Orthorhombic CsRb3Pt2Bi4 from first principles

This crystal was built from Cs2PtBi2 (Cmcm; itself a constructed crystal) by replacing 75% of the Cs by Rb in an ordered pattern.

Method
HSE06: hybrid DFT (VASP), gave the structure
G0W0@r2SCAN: many-body GW (VASP), at the HSE06 geometry
r2SCAN: meta-GGA DFT (VASP), relaxed for itself

Computing times, on virtual CPUs of a shared Intel Xeon server
Method | k-points | One run
HSE06 (VASP) | 2×2×2 | 6 min on 16 CPUs
r2SCAN (VASP) | 4×4×4 | 4 min on 4 CPUs
SCAN+rVV10 (VASP) | 4×4×4 | 7.9 min on 2 CPUs
PBE0 (VASP) | 2×2×2 | 2.4 min on 12 CPUs
G0W0@r2SCAN (VASP) | 2×2×2 | 17 min on 16 CPUs
evGW0@PBEsol (VASP) | 2×2×2 | 17 min on 16 CPUs
One run is the wall time to compute the 10-atom cell from scratch, at fixed geometry with those k-points, plus any analysis of its bands, orbitals and charges, which differs between methods. Semilocal runs correct the energies, forces and stresses of HSE06 (VASP) for a coarse k-mesh, and a single run's time leaves them out.

A machine-learned potential finds that this structure, once disturbed, distorts and gains at least 7 meV per atom. The G0W0@r2SCAN gap is rough, as its basis and k-mesh aren't fully converged. Spin-orbit coupling is left out of the properties listed below, though the crystal holds Bi and Pt. The HSE06 k-mesh is coarse, which can put its gap about 0.1 eV off.

Structure
The crystal is orthorhombic (Amm2). Its primitive cell in POSCAR format:
CsRb3Pt2Bi4
1.0
3.8173 -7.3686 0
3.8173 7.3686 0
0 0 7.0103
Rb Cs Pt Bi
3 1 2 4
Direct
0.8075 0.1925 0.25
0.1919 0.8081 0.75
0.6052 0.3948 0.75
0.3905 0.6095 0.25
0 0 0.0018
0 0 0.4982
0.2973 0.0906 0.25
0.705 0.9068 0.75
0.0932 0.295 0.75
0.9094 0.7027 0.25

Properties
Method | Band gap (eV) | Formation energy (eV/atom) | Volume per atom (Å³) | Harmonic-mean electron mass (m_e)
HSE06 | 0.82 | −0.462 | 39.44 | n/a
G0W0@r2SCAN | 0.70 | n/a | n/a | n/a
r2SCAN | 0.54 | −0.465 | 38.86 | 0.206

In HSE06 the valence edge is mainly Bi p and Pt d. The self-consistent evGW0@PBEsol in the program VASP gives a band gap of 0.58 eV. PBE0 typically makes a semiconductor's gap 0.5 eV too wide. The hybrid PBE0 in the program VASP disagrees on the band gap, giving 1.48 eV. PBEsol in the program VASP disagrees on the band gap, giving 0.19 eV.

Stability
At 0 K, the machine-learned potential PET-OMat-S finds a vibration that is very soft or unstable.